Relaxed crystal structures

YPtAs (P63/mmc), no spin, relaxed in r2SCAN:
{"group": "P6_3/mmc", "cell": {"a": 4.268, "c": 15.355}, "sites": [["Y", "2a", 0, 0, 0], ["Y", "2b", 0, 0, 0.25], ["Pt", "4f", "1/3", "2/3", 0.1346], ["As", "4f", "1/3", "2/3", 0.6173]]}

KSn2As2 (P63/mmc), relaxed in r2SCAN:
{"group": "P6_3/mmc", "cell": {"a": 4.074, "c": 19.888}, "sites": [["K", "2d", "1/3", "2/3", 0.75], ["Sn", "4f", "1/3", "2/3", 0.0624], ["As", "4e", 0, 0, 0.129]]}

BaSn2As2 (P63/mmc), no spin, relaxed in r2SCAN:
{"group": "P6_3/mmc", "cell": {"a": 4.277, "c": 18.715}, "sites": [["Ba", "2d", "1/3", "2/3", 0.75], ["Sn", "4f", "1/3", "2/3", 0.0617], ["As", "4e", 0, 0, 0.1332]]}

KBaZn2As2 (P63/mmc), relaxed in r2SCAN:
{"group": "P6_3/mmc", "cell": {"a": 4.247, "c": 20.317}, "sites": [["Ba", "2a", 0, 0, 0], ["K", "2b", 0, 0, 0.25], ["Zn", "4f", "1/3", "2/3", 0.1185], ["As", "4f", "1/3", "2/3", 0.6245]]}

SrNiAs (P63/mmc), relaxed in r2SCAN:
{"group": "P6_3/mmc", "cell": {"a": 4.068, "c": 9.019}, "sites": [["Sr", "2a", 0, 0, 0], ["Ni", "2c", "1/3", "2/3", 0.25], ["As", "2d", "1/3", "2/3", 0.75]]}

KPtAs (P63/mmc), no spin, relaxed in r2SCAN:
{"group": "P6_3/mmc", "cell": {"a": 4.154, "c": 10.43}, "sites": [["K", "2a", 0, 0, 0], ["Pt", "2c", "1/3", "2/3", 0.25], ["As", "2d", "1/3", "2/3", 0.75]]}

KZr2AsTe2 (P63/mmc), relaxed in r2SCAN:
{"group": "P6_3/mmc", "cell": {"a": 4.056, "c": 23.01}, "sites": [["K", "2b", 0, 0, 0.25], ["Zr", "4f", "1/3", "2/3", 0.0601], ["Te", "4f", "1/3", "2/3", 0.6398], ["As", "2a", 0, 0, 0]]}

KYPt2As2 (P63/mmc), relaxed in r2SCAN:
{"group": "P6_3/mmc", "cell": {"a": 4.189, "c": 18.502}, "sites": [["Y", "2a", 0, 0, 0], ["K", "2b", 0, 0, 0.25], ["Pt", "4f", "1/3", "2/3", 0.1007], ["As", "4f", "1/3", "2/3", 0.6164]]}

KYPt2As2 (P63/mmc), no spin, relaxed in r2SCAN:
{"group": "P6_3/mmc", "cell": {"a": 4.228, "c": 18.014}, "sites": [["K", "2a", 0, 0, 0], ["Y", "2b", 0, 0, 0.25], ["Pt", "4f", "1/3", "2/3", 0.1465], ["As", "4f", "1/3", "2/3", 0.6399]]}

NaYPt2As2 (P63/mmc), no spin, relaxed in r2SCAN:
{"group": "P6_3/mmc", "cell": {"a": 4.21, "c": 16.431}, "sites": [["Na", "2a", 0, 0, 0], ["Y", "2b", 0, 0, 0.25], ["Pt", "4f", "1/3", "2/3", 0.1341], ["As", "4f", "1/3", "2/3", 0.6301]]}

KYPt2As2 (P63/mmc), relaxed in r2SCAN:
{"group": "P6_3/mmc", "cell": {"a": 4.228, "c": 18.015}, "sites": [["K", "2a", 0, 0, 0], ["Y", "2b", 0, 0, 0.25], ["Pt", "4f", "1/3", "2/3", 0.1465], ["As", "4f", "1/3", "2/3", 0.6399]]}
